Relaxed crystal structures

SrBe3O4 (R3), relaxed in r2SCAN:
{"group": "R3", "cell": {"a": 4.579, "c": 13.556}, "sites": [["Sr", "3a", 0, 0, 0.178], ["Be", "3a", 0, 0, 0.9859], ["Be", "3a", 0, 0, 0.3851], ["Be", "3a", 0, 0, 0.6278], ["O", "3a", 0, 0, 0.5037], ["O", "9b", 0.3267, -0.0063, -0.0002]]}

Na2Be3O4 (R32), relaxed in r2SCAN:
{"group": "R32", "cell": {"a": 4.585, "c": 13.655}, "sites": [["Na", "6c", 0, 0, 0.2012], ["Be", "3a", 0, 0, 0], ["Be", "6c", 0, 0, 0.3821], ["O", "3b", 0, 0, 0.5], ["O", "9d", 0.3324, 0, 0]]}

Na2Be3O4 (C2), relaxed in r2SCAN:
{"group": "C2", "cell": {"a": 7.874, "b": 4.635, "c": 4.999, "beta": 116.52}, "sites": [["Na", "4c", 0.2854, 0.4725, 0.4041], ["Be", "2a", 0, 0.0022, 0], ["Be", "4c", 0.3817, 0.0171, 0.1476], ["O", "2a", 0, 0.3326, 0], ["O", "2b", 0, 0.5788, 0.5], ["O", "4c", 0.1804, 0.8363, 0.0516]]}

Na2Be4O5 (Cm), relaxed in r2SCAN:
{"group": "Cm", "cell": {"a": 5.264, "b": 8.902, "c": 4.617, "beta": 90.4}, "sites": [["Na", "2a", 0.47, 0, 0.033], ["Na", "2a", -0.0829, 0, 0.5315], ["Be", "4b", 0.9808, 0.178, 0.0323], ["Be", "4b", 0.2528, 0.2334, 0.5457], ["O", "2a", 0.9185, 0, 0.0307], ["O", "4b", 0.0006, 0.2422, 0.3762], ["O", "4b", 0.2544, 0.2182, 0.8721]]}

Na2Be2O3 (C2/m), relaxed in r2SCAN:
{"group": "C2/m", "cell": {"a": 9.24, "b": 2.923, "c": 5.166, "beta": 106.85}, "sites": [["Na", "4i", 0.6104, 0, 0.3282], ["Be", "4i", 0.8473, 0, 0.0704], ["O", "2a", 0, 0, 0], ["O", "4i", 0.3089, 0, 0.2082]]}

Li2Be2O3 (C2/m), relaxed in r2SCAN:
{"group": "C2/m", "cell": {"a": 9.339, "b": 2.876, "c": 4.627, "beta": 115.63}, "sites": [["Li", "4i", 0.5756, 0, 0.3144], ["Be", "4i", 0.8477, 0, 0.0706], ["O", "2a", 0, 0, 0], ["O", "4i", 0.3324, 0, 0.2362]]}

K2Be2O3 (P-1), relaxed in r2SCAN:
{"group": "P-1", "cell": {"a": 4.921, "b": 4.128, "c": 6.066, "alpha": 104.04, "beta": 103.39, "gamma": 102.78}, "sites": [["K", "2i", 0.2104, 0.6319, 0.3257], ["Be", "2i", 0.6968, -0.0168, 0.0099], ["O", "1a", 0, 0, 0], ["O", "2i", 0.5903, 0.1922, 0.2067]]}

Li2Be2O3 (C2/m), relaxed in r2SCAN:
{"group": "C2/m", "cell": {"a": 9.471, "b": 2.759, "c": 4.768, "beta": 121.83}, "sites": [["Li", "4i", 0.6003, 0, 0.3577], ["Be", "4i", 0.1783, 0, 0.0558], ["O", "2a", 0, 0, 0], ["O", "4i", 0.786, 0, 0.251]]}

Li2Be2O3 (C2/m), relaxed in PBEsol:
{"group": "C2/m", "cell": {"a": 9.345, "b": 2.876, "c": 4.635, "beta": 115.53}, "sites": [["Li", "4i", 0.5768, 0, 0.3142], ["Be", "4i", 0.8478, 0, 0.0714], ["O", "2a", 0, 0, 0], ["O", "4i", 0.3321, 0, 0.2368]]}
